Relaxed structures: R-3m CaCN2(01-12) on Fd-3m Si(100)

3 cells of CaCN2(01-12) on 4 of Si(100), with [01-1-1] along [001]; the film is strained by +1.0% and −1.3% in the plane and +0.1% along its normal. The learned potential PET-MAD placed the film on the substrate, for up to three pairs of terminations. DFT then relaxed up to 6 Å on each side of the interface, with the rest of the substrate held and the rest of the film rigid, and the same atoms of each slab alone.

The interface (21 C, 21 Ca, 8 H, 42 N and 68 Si atoms), relaxed in r2SCAN+rVV10:
160
Lattice="3.8403 3.8403 0 -7.6806 7.6806 0 0 0 57.6" pbc="T T F"
H -1.918 5.5 7.078
H 1.923 5.5 7.078
H -5.758 9.34 7.078
H -1.918 9.34 7.078
H -1.926 3.691 8.228
H 1.915 3.691 8.228
H -5.766 7.531 8.228
H -1.926 7.531 8.228
Si -1.92 2.223 8.452
Si 1.92 2.223 8.452
Si -5.761 6.063 8.452
Si -1.92 6.063 8.452
Si -0.001 1.896 9.743
Si -3.842 5.736 9.743
Si -0.001 5.736 9.743
Si -3.842 9.576 9.743
Si 0 3.818 11.1
Si -3.84 7.658 11.1
Si 0 7.658 11.1
Si -3.84 11.498 11.1
Si -1.921 3.842 12.456
Si 1.92 3.842 12.456
Si -5.761 7.683 12.456
Si -1.921 7.683 12.456
Si -1.92 1.92 13.81
Si 1.92 1.92 13.81
Si -5.76 5.76 13.81
Si -1.92 5.76 13.81
Si 0 1.92 15.168
Si -3.84 5.76 15.168
Si 0 5.76 15.168
Si -3.84 9.601 15.168
Si 0 0 16.526
Si -3.84 3.84 16.526
Si 0 3.84 16.526
Si -3.84 7.681 16.526
Si -1.92 3.84 17.884
Si 1.92 3.84 17.884
Si -5.76 7.681 17.884
Si -1.92 7.681 17.884
Si -1.92 1.92 19.241
Si 1.92 1.92 19.241
Si -5.76 5.76 19.241
Si -1.92 5.76 19.241
Si 0 1.92 20.599
Si -3.84 5.76 20.599
Si 0 5.76 20.599
Si -3.84 9.601 20.599
Si 0 0 21.957
Si -3.84 3.84 21.957
Si 0 3.84 21.957
Si -3.84 7.681 21.957
Si -1.92 3.84 23.315
Si 1.92 3.84 23.315
Si -5.76 7.681 23.315
Si -1.92 7.681 23.315
Si -1.92 1.92 24.672
Si 1.92 1.92 24.672
Si -5.76 5.76 24.672
Si -1.92 5.76 24.672
Si -0.001 1.911 25.947
Si -3.853 5.77 26.008
Si 0.001 5.786 26.081
Si -3.823 9.575 26.096
Si 0.025 3.766 27.322
Si 0.041 0.074 27.351
Si -3.864 3.926 27.439
Si -3.813 7.597 27.47
Si -1.876 3.784 28.702
Si 1.947 3.853 28.664
Si -5.787 7.639 28.793
Si -1.913 7.684 28.92
Si -1.007 5.634 29.942
Si -5.064 9.637 29.915
Si 1.412 5.723 29.973
Si -2.606 9.634 30.112
N 1.813 2.21 31.659
N -1.258 5.161 31.804
C 2.419 3.079 32.33
Ca -0.919 2.53 32.393
Ca -3.667 5.061 32.497
C -0.447 5.815 32.508
N -3.705 7.36 32.527
Ca -6.016 7.487 32.545
C -2.89 8.17 32.915
N 3.011 3.915 32.978
N 0.366 6.453 33.128
N -2.059 8.997 33.294
N -0.707 2.731 34.838
N -3.22 5.23 34.981
N -5.903 7.89 35.015
C 0.071 3.509 35.394
Ca 3.26 4.146 35.459
C -2.451 6.046 35.484
Ca 0.714 6.721 35.499
C -5.079 8.666 35.492
Ca -1.803 9.306 35.55
N 0.848 4.285 35.945
N -1.683 6.858 35.997
N -4.257 9.442 35.976
N -0.387 0.534 37.922
N -2.948 3.095 37.922
N -5.508 5.655 37.922
C 0.446 1.294 38.413
C -2.114 3.854 38.413
Ca 1.085 4.496 38.413
C -4.674 6.414 38.413
Ca -1.475 7.056 38.413
Ca -4.035 9.616 38.413
N 1.279 2.054 38.904
N -1.281 4.614 38.904
N -3.842 7.175 38.904
N 1.28 4.762 40.845
N -1.28 7.323 40.845
N -3.84 9.883 40.845
Ca 1.473 2.323 41.336
Ca -1.087 4.883 41.336
C 2.114 5.522 41.336
Ca -3.647 7.444 41.336
C -0.446 8.082 41.336
C -3.006 10.642 41.336
N -0.894 2.442 41.827
N -3.454 5.002 41.827
N -6.014 7.562 41.827
N 1.668 2.59 43.769
N -0.892 5.15 43.769
N -3.452 7.71 43.769
Ca -0.699 2.711 44.259
C 2.502 3.349 44.259
Ca -3.26 5.271 44.259
C -0.058 5.91 44.259
Ca -5.82 7.831 44.259
C -2.619 8.47 44.259
N 3.334 4.11 44.751
N 0.774 6.67 44.751
N -1.786 9.23 44.751
N -0.464 2.901 46.707
N -3.024 5.462 46.707
N -5.584 8.022 46.707
Ca -0.294 0.508 47.209
Ca -2.854 3.068 47.209
C 0.343 3.705 47.159
Ca -5.415 5.628 47.209
C -2.218 6.265 47.159
C -4.778 8.826 47.159
N 1.148 4.508 47.612
N -1.412 7.069 47.612
N -3.972 9.629 47.612
N -0.166 0.634 49.72
N -2.726 3.194 49.72
N -5.287 5.754 49.72
Ca 1.267 4.626 50.016
Ca -1.293 7.187 50.016
Ca -3.854 9.747 50.016
C 0.67 1.467 50.097
C -1.891 4.028 50.097
C -4.451 6.588 50.097
N 1.493 2.291 50.446
N -1.067 4.851 50.446
N -3.627 7.411 50.446

The strained slab of R-3m CaCN2(01-12) alone (21 C, 21 Ca and 42 N atoms), relaxed in r2SCAN+rVV10:
84
Lattice="3.8403 3.8403 0 -7.6806 7.6806 0 0 0 32" pbc="T T F"
N 1.444 2.353 6.956
N -1.117 4.913 6.956
N -3.677 7.473 6.956
Ca -0.884 2.585 7.349
C 2.272 3.181 7.292
Ca -3.445 5.145 7.349
C -0.288 5.741 7.292
Ca -6.005 7.705 7.349
C -2.849 8.301 7.292
N 3.112 4.021 7.644
N 0.552 6.581 7.644
N -2.009 9.141 7.644
N -0.787 2.682 9.749
N -3.348 5.242 9.749
N -5.908 7.803 9.749
Ca 3.219 4.126 10.144
Ca 0.659 6.686 10.144
Ca -1.901 9.246 10.144
C 0.023 3.489 10.194
C -2.537 6.05 10.193
C -5.097 8.61 10.193
N 0.834 4.297 10.634
N -1.726 6.857 10.634
N -4.286 9.418 10.634
N -0.415 0.524 12.588
N -2.975 3.084 12.588
N -5.536 5.644 12.588
C 0.418 1.283 13.078
C -2.142 3.843 13.078
Ca 1.058 4.485 13.078
C -4.702 6.404 13.078
Ca -1.503 7.045 13.078
Ca -4.063 9.605 13.078
N 1.251 2.044 13.569
N -1.309 4.604 13.569
N -3.869 7.164 13.569
N 1.253 4.752 15.511
N -1.308 7.312 15.511
N -3.868 9.872 15.511
Ca 1.445 2.313 16.001
Ca -1.115 4.873 16.001
C 2.086 5.511 16.002
Ca -3.675 7.433 16.001
C -0.474 8.071 16.002
C -3.034 10.632 16.002
N -0.922 2.431 16.493
N -3.482 4.991 16.493
N -6.042 7.552 16.493
N 1.64 2.579 18.434
N -0.92 5.139 18.434
N -3.48 7.7 18.434
Ca -0.727 2.7 18.924
C 2.474 3.339 18.925
Ca -3.287 5.261 18.924
C -0.086 5.899 18.925
Ca -5.848 7.821 18.924
C -2.646 8.459 18.925
N 3.306 4.099 19.416
N 0.746 6.659 19.416
N -1.814 9.219 19.416
N -0.492 2.891 21.373
N -3.052 5.451 21.373
N -5.612 8.011 21.373
C 0.315 3.695 21.825
C -2.245 6.255 21.825
C -4.806 8.815 21.825
Ca -0.322 0.498 21.874
Ca -2.882 3.058 21.874
Ca -5.442 5.618 21.874
N 1.12 4.498 22.278
N -1.44 7.058 22.278
N -4 9.618 22.278
N -0.194 0.623 24.385
N -2.754 3.184 24.385
N -5.314 5.744 24.385
Ca 1.239 4.616 24.681
Ca -1.321 7.176 24.681
Ca -3.881 9.736 24.681
C 0.642 1.457 24.763
C -1.918 4.017 24.763
C -4.479 6.577 24.763
N 1.465 2.28 25.111
N -1.095 4.84 25.111
N -3.655 7.4 25.111
